Relaxed surfaces of WC2Tc3 (P-6m2)

Miller indices refer to the conventional cell with roughly a = 2.8 Å, c = 9.9 Å. A slab's termination, or an adsorbate's site, needn't be the most stable one. Unless it was free, the lattice is the bulk crystal's, which may come from another functional.

A (0001) slab (4 C, 6 Tc and 2 W atoms), relaxed in r2SCAN with the first 6 atoms held:
12
Lattice="2.8484 0 0 -1.4242 2.4668 0 0 0 32.3323" pbc="T T F"
C 0 1.645 11.613
Tc 0 0 12.951
Tc 0 1.645 15.094
Tc 0 0 17.238
C 0 1.645 18.576
W 0 0 20.028
Tc 0 0 7.42
C 0 1.645 8.676
W 0 0 10.172
C 0 1.645 21.445
Tc 0 0 22.831
Tc 0 1.645 24.831

A (10-10) slab (10 C, 15 Tc and 5 W atoms), relaxed in r2SCAN with the first 12 atoms held:
30
Lattice="2.8484 0 0 0 9.8678 0 0 0 25.4295" pbc="T T F"
C 0 1.452 10.659
Tc 0 4.934 10.659
C 0 8.415 10.659
W 0 0 12.304
Tc 0 2.791 12.304
Tc 0 7.077 12.304
C 1.424 1.452 13.126
Tc 1.424 4.934 13.126
C 1.424 8.415 13.126
W 1.424 0 14.77
Tc 1.424 2.791 14.77
Tc 1.424 7.077 14.77
W 0 0 7.404
Tc 0 2.874 7.491
Tc 0 6.993 7.491
C 1.424 1.455 8.107
C 1.424 8.413 8.107
Tc 1.424 4.934 8.314
W 1.424 0 9.803
Tc 1.424 2.784 9.827
Tc 1.424 7.084 9.827
C 0 1.421 15.581
Tc 0 4.934 15.594
C 0 8.447 15.581
Tc 0 2.75 17.212
Tc 0 7.118 17.212
W 0 0 17.313
Tc 1.424 4.934 17.81
C 1.424 1.506 17.89
C 1.424 8.362 17.89

A (10-11) slab (10 C, 15 Tc and 5 W atoms), relaxed in r2SCAN with the first 12 atoms held:
30
Lattice="2.8484 0 0 1.4242 10.1715 0 0 0 26.1394" pbc="T T F"
C 2.848 7.366 10.885
Tc 2.848 1.511 11.117
C 1.424 0.013 11.59
Tc 2.848 5.669 12.156
Tc 1.424 3.391 12.434
W 2.848 8.377 12.833
C 1.424 6.768 13.279
Tc 1.424 0.912 13.51
C 1.424 9.586 13.983
Tc 1.424 5.071 14.55
Tc 2.848 2.792 14.827
W 1.424 7.778 15.226
Tc 2.848 6.661 7.53
Tc 1.424 4.507 7.863
W 2.848 9.536 8.086
C 1.424 7.968 8.353
Tc 1.424 2.159 8.793
C 2.848 0.617 9.082
Tc 1.424 6.244 9.768
Tc 2.848 3.976 10.128
W 1.424 8.972 10.404
C 2.848 6.197 15.679
Tc 2.848 0.338 15.872
C 2.848 8.999 16.356
Tc 2.848 4.528 16.953
Tc 1.424 2.176 17.067
W 2.848 7.178 17.684
C 1.424 5.599 17.889
Tc 2.848 9.87 18.204
C 1.424 8.544 18.578

A (20-21) slab (18 C, 27 Tc and 9 W atoms), relaxed in r2SCAN with the first 20 atoms held:
54
Lattice="2.8484 0 0 1.4242 19.8892 0 0 0 25.8732" pbc="T T F"
Tc 1.424 16.508 11.042
C 2.848 10.825 11.16
W 1.424 19.277 11.388
Tc 2.848 14.28 11.592
Tc 2.848 2.157 11.734
C 2.848 17.734 12.024
Tc 2.848 6.411 12.266
C 1.424 0.727 12.384
W 2.848 9.18 12.612
Tc 1.424 4.182 12.816
Tc 2.848 11.949 12.958
C 1.424 7.636 13.247
Tc 2.848 16.202 13.489
C 1.424 10.519 13.608
W 2.848 18.971 13.836
Tc 1.424 13.974 14.04
Tc 1.424 1.851 14.182
C 1.424 17.428 14.471
Tc 1.424 6.105 14.713
C 2.848 0.421 14.832
Tc 2.848 6.864 7.55
W 2.848 9.774 7.754
Tc 1.423 4.756 8.147
C 1.424 8.256 8.223
Tc 2.848 12.625 8.193
C 1.424 11.145 8.624
Tc 2.848 16.711 8.703
W 2.848 19.564 8.987
Tc 1.424 14.568 9.271
Tc 1.424 2.519 9.351
C 1.424 18.029 9.51
C 2.848 1.022 9.833
Tc 1.424 6.698 9.826
W 1.424 9.482 10.132
Tc 2.848 4.487 10.455
Tc 1.424 12.25 10.499
C 2.848 7.963 10.791
W 1.424 8.883 15.084
Tc 2.848 3.885 15.271
Tc 1.424 11.668 15.376
C 2.849 7.375 15.699
C 2.849 10.225 16.05
Tc 1.425 15.952 15.952
Tc 2.849 13.627 16.342
W 1.424 18.675 16.37
Tc 2.849 1.525 16.608
C 2.849 17.106 16.752
C 1.424 0.195 17.132
Tc 2.849 5.846 17.141
Tc 1.425 3.616 17.474
W 2.849 8.56 17.584
Tc 2.849 11.304 17.777
C 1.425 7.022 17.978
C 1.425 10.038 18.309

A (20-23) slab (18 C, 27 Tc and 9 W atoms), relaxed in r2SCAN with the first 24 atoms held:
54
Lattice="2.8484 0 0 1.4242 21.0776 0 0 0 25.259" pbc="T T F"
Tc 1.424 1.747 10.66
W 2.848 9.24 10.835
C 2.848 0.205 10.96
Tc 2.848 14.437 11.027
Tc 1.424 16.732 11.01
C 1.424 7.591 11.095
Tc 2.848 11.852 11.814
W 1.424 19.345 11.99
C 1.424 10.311 12.115
Tc 2.848 3.465 12.182
Tc 1.424 5.761 12.165
C 2.848 17.697 12.249
Tc 2.848 0.881 12.969
W 1.424 8.373 13.144
Tc 1.424 13.571 13.337
Tc 2.848 15.866 13.32
C 2.848 20.417 13.269
C 2.848 6.725 13.404
Tc 1.424 10.986 14.124
W 2.848 18.479 14.299
C 2.848 9.445 14.424
Tc 1.424 2.599 14.492
Tc 2.848 4.895 14.474
C 1.424 16.831 14.559
W 1.424 20.974 7.411
Tc 1.424 7.277 7.684
C 2.848 19.467 7.67
Tc 2.848 5.091 7.774
Tc 2.848 2.64 8.434
C 1.424 1.074 8.527
W 1.424 10.061 8.577
C 2.848 8.467 8.67
Tc 2.848 17.653 8.708
Tc 1.424 15.26 8.965
Tc 1.424 12.735 9.559
C 2.848 11.18 9.709
W 2.848 20.242 9.658
Tc 2.848 6.603 9.863
C 1.424 18.566 9.933
Tc 1.424 4.303 9.953
Tc 1.424 0.044 15.252
W 2.848 7.456 15.527
Tc 2.848 12.692 15.499
C 1.424 19.556 15.559
Tc 1.424 15.043 15.653
C 1.424 5.812 15.766
Tc 2.848 10.078 16.357
Tc 2.848 1.776 16.633
Tc 1.424 3.983 16.632
C 1.424 8.714 16.553
C 2.848 16.008 16.699
W 1.424 17.603 16.67
Tc 1.424 20.224 17.487
C 2.848 18.858 17.711
